Relaxed surfaces of TaGaSi (Cmcm)

Miller indices refer to the conventional cell with roughly a = 3.6 Å, b = 14.0 Å, c = 3.6 Å. A slab's termination, or an adsorbate's site, needn't be the most stable one. Unless it was free, the lattice is the bulk crystal's, which may come from another functional.

A (010) slab (4 Ga, 4 Si and 4 Ta atoms), relaxed in RPBE:
12
Lattice="3.644 0 0 0 3.6863 0 0 0 27.4113" pbc="T T F"
Si 0 0.922 7.488
Ta 1.822 2.765 8.002
Ga 1.822 0.922 10.146
Ga 0 2.765 10.156
Ta 0 0.922 12.355
Si 1.822 2.765 12.875
Si 1.822 0.922 14.537
Ta 0 2.765 15.056
Ga 0 0.922 17.255
Ga 1.822 2.765 17.266
Ta 1.822 0.922 19.41
Si 0 2.765 19.923

A (010) slab with H added as an adsorbate (8 Ga, 1 H, 8 Si and 8 Ta atoms), relaxed in RPBE with the first 16 atoms held:
25
Lattice="3.644 3.6863 0 -3.644 3.6863 0 0 0 27.4113" pbc="T T F"
Si 0 0.922 6.238
Si 0 4.608 6.238
Ta -1.822 2.765 6.752
Ta 1.822 2.765 6.752
Ga 0 2.765 8.906
Ga -1.822 4.608 8.896
Ga 1.822 4.608 8.896
Ga 0 6.451 8.906
Ta 0 0.922 11.105
Ta 0 4.608 11.105
Si -1.822 2.765 11.625
Si 1.822 2.765 11.625
Si -1.822 4.608 13.287
Si 1.822 4.608 13.287
Ta 0 2.765 13.806
Ta 0 6.451 13.806
Ga 0 0.921 16.006
Ga -1.822 2.761 16.017
Ga 1.822 2.767 16.018
Ga 0 4.608 16.006
Ta 1.821 4.608 18.129
Ta -1.823 4.608 18.255
Si -0.001 2.764 18.64
Si -0.001 6.452 18.645
H -1.83 4.613 20.061

A (010) slab with H added as an adsorbate (8 Ga, 1 H, 8 Si and 8 Ta atoms), relaxed in RPBE with the first 16 atoms held:
25
Lattice="3.644 3.6863 0 -3.644 3.6863 0 0 0 27.4113" pbc="T T F"
Si 0 0.922 6.238
Si 0 4.608 6.238
Ta -1.822 2.765 6.752
Ta 1.822 2.765 6.752
Ga 0 2.765 8.906
Ga -1.822 4.608 8.896
Ga 1.822 4.608 8.896
Ga 0 6.451 8.906
Ta 0 0.922 11.105
Ta 0 4.608 11.105
Si -1.822 2.765 11.625
Si 1.822 2.765 11.625
Si -1.822 4.608 13.287
Si 1.822 4.608 13.287
Ta 0 2.765 13.806
Ta 0 6.451 13.806
Ga 0 0.924 16.035
Ga 0 4.605 16.035
Ga -1.811 2.765 16.051
Ga 1.811 2.765 16.051
Ta -1.822 4.608 18.171
Ta 1.822 4.608 18.171
Si 0 6.451 18.587
Si 0 2.765 19.09
H 0 2.765 20.614
